Relaxed structures from a DFT study of the etch step HF(g) → F (on 1 Zr) + H (on 1 O) (HF splitting its H-F bond, starting over Zr and O) on fluorinated monoclinic ZrO2(-111), with 18.0 F per nm²

They can include metastable forms, forms that only their symmetry keeps from distorting, and reference structures, such as a clean host or a free molecule. Many lattices were held, and may come from another functional. Learned potentials proposed many of the starting structures, and made any amorphous part.

A slab (49 F, 1 H, 48 O and 36 Zr atoms), relaxed in r2SCAN+rVV10 with the first 48 atoms held:
134
Lattice="11.9703 0 0 -4.9808 11.1149 0 0 0 25" pbc="T T F"
F 9.416 1.998 6.005
F 3.769 5.708 6.004
F -1.879 9.416 6
F 6.556 1.361 6.582
F 0.907 5.067 6.582
F 7.224 8.771 6.582
F 2.499 2.951 6.812
F 8.819 6.657 6.812
F 3.168 10.36 6.813
F -0.054 2.424 6.918
F 6.268 6.127 6.92
F 0.618 9.832 6.919
F 1.662 0.015 7.116
F 7.983 3.722 7.116
F 2.332 7.427 7.116
F 10.669 0.321 7.457
F 5.018 4.027 7.457
F -0.633 7.733 7.457
Zr 9.733 2.516 7.792
Zr 4.082 6.221 7.793
Zr -1.568 9.925 7.79
O 4.276 0.652 7.855
O -1.375 4.358 7.854
O 4.945 8.062 7.856
Zr 6.382 0.217 8.083
Zr 0.73 3.923 8.081
Zr 7.05 7.628 8.082
Zr 3.832 2.529 8.253
Zr -1.818 6.235 8.253
Zr 4.502 9.94 8.254
F 8.421 0.907 8.529
F 2.77 4.612 8.528
F -2.88 8.319 8.529
Zr 0.496 0.382 8.725
Zr 6.815 4.087 8.724
Zr 1.165 7.793 8.724
F 1.828 2.098 8.913
F 8.149 5.802 8.914
F 2.499 9.507 8.915
O 5.924 2.207 8.965
O 0.273 5.912 8.964
O 6.593 9.617 8.966
O -0.662 2.122 9.224
O 5.658 5.827 9.225
O 0.008 9.533 9.225
O 8.57 3.279 9.473
O 2.92 6.984 9.473
O -2.73 10.69 9.473
O 3.836 2.974 10.199
O -1.811 6.623 10.207
O 4.528 10.39 10.19
O 6.632 0.251 10.517
O 0.978 3.917 10.494
O 7.352 7.657 10.531
O 0.245 0.276 10.818
O 6.536 4.011 10.842
O 0.895 7.71 10.843
Zr 5.528 2.04 11.138
Zr -0.082 5.693 11.109
Zr 6.221 9.428 11.134
O 4.914 7.865 11.23
O 4.226 0.472 11.333
Zr -0.335 2.291 11.33
Zr 6.036 6.08 11.342
Zr 0.394 9.784 11.358
O 9.662 1.74 11.492
O -1.353 4.107 11.51
Zr 2.954 7.252 11.535
Zr 8.583 3.554 11.581
O 4.079 5.447 11.596
O -1.574 9.157 11.591
Zr -2.695 10.957 11.551
Zr 8.411 0.182 11.734
Zr 2.751 3.89 11.758
Zr -2.871 7.576 11.751
O 8.113 5.62 12.048
O 2.485 9.343 12.029
O 1.73 1.963 12.091
O 1.65 5.651 12.348
O 7.271 1.997 12.354
O -3.969 9.402 12.411
O -1.138 6.61 12.641
O 4.402 2.938 12.697
O 5.169 10.295 12.652
O -0.435 1.536 13.388
O 6.154 6.54 13.388
O 0.547 10.193 13.395
O 3.33 7.47 13.59
O 2.57 0.077 13.733
O 8.783 3.73 13.71
O 8.202 0.188 13.903
O 2.299 3.708 13.933
F 6.347 3.958 13.92
O -3.155 7.371 13.904
F 0.89 7.605 13.854
Zr 2.287 9.277 14.13
Zr 1.408 1.797 14.157
Zr 7.825 5.54 14.176
F 5.53 1.408 14.356
F -0.124 4.95 14.495
Zr 5.372 11.108 14.51
Zr -1.065 7.01 14.565
F 6.439 8.958 14.597
Zr 7.561 2.176 14.698
Zr 4.381 3.417 14.654
Zr 1.982 5.765 14.781
O -1.354 8.927 14.791
Zr -3.415 9.352 14.754
O 4.074 5.352 14.917
Zr 4.958 7.237 15.05
F 0.467 0.052 15.141
F 4.139 9.309 15.081
Zr -0.597 10.847 15.159
O 9.636 1.808 15.363
F 3.226 1.862 15.457
F -2.357 5.672 15.562
F 0.23 2.675 15.727
F 6.661 6.006 15.753
F 1.127 9.652 15.753
F 2.788 7.357 15.88
F 5.775 3.105 16.05
F 0.365 6.767 15.987
F 8.263 3.765 16.089
H 9.465 1.398 16.245
F -2.409 10.569 16.187
F 7.431 1.082 16.266
Zr -1.516 3.715 16.251
F 1.978 4.674 16.347
F -3.655 8.29 16.319
F 5.394 10.821 16.432
F 4.876 0.407 16.846
F 5.203 7.68 16.864
F -0.72 4.923 17.442
F 10.105 2.606 17.731
